Relaxed structures from a DFT study of gaseous AlH3(NMe3); name: trihydrido(trimethylamine)aluminium

They can include metastable forms and fragments. An ion may have rearranged or come apart. Learned potentials proposed many of the starting structures.

The neutral form of AlH3(NMe3) (1 Al, 3 C, 12 H and 1 N atoms, singlet), relaxed in ωB97X-D3(BJ):
17
pbc="F F F"
Al -0.314 -1.32 -1.332
H -0.488 -0.386 -2.626
H 1.047 -2.166 -1.225
H -1.643 -2.007 -0.748
C -1.145 0.996 0.156
N 0.024 0.099 0.1
C 0.213 -0.578 1.396
C 1.235 0.856 -0.266
H -1.287 1.465 -0.828
H -1 1.779 0.921
H -2.04 0.407 0.397
H 0.399 0.158 2.197
H -0.687 -1.161 1.633
H 1.068 -1.265 1.322
H 1.084 1.325 -1.248
H 1.451 1.635 0.486
H 2.085 0.164 -0.334

The cation of AlH3(NMe3) (1 Al, 3 C, 12 H and 1 N atoms, charge +1, doublet), relaxed in ωB97X-D3(BJ):
17
pbc="F F F"
Al -0.442 -1.175 -1.276
H -0.546 -0.619 -2.725
H 0.095 -2.669 -0.742
H -1.358 -2.356 -0.52
C -1.001 1.213 0.029
N 0.04 0.143 0.061
C 0.122 -0.453 1.424
C 1.363 0.714 -0.331
H -1.064 1.638 -0.982
H -0.737 2.01 0.741
H -1.975 0.788 0.313
H 0.397 0.325 2.152
H -0.852 -0.88 1.699
H 0.883 -1.245 1.435
H 1.297 1.139 -1.343
H 1.651 1.506 0.376
H 2.126 -0.078 -0.313
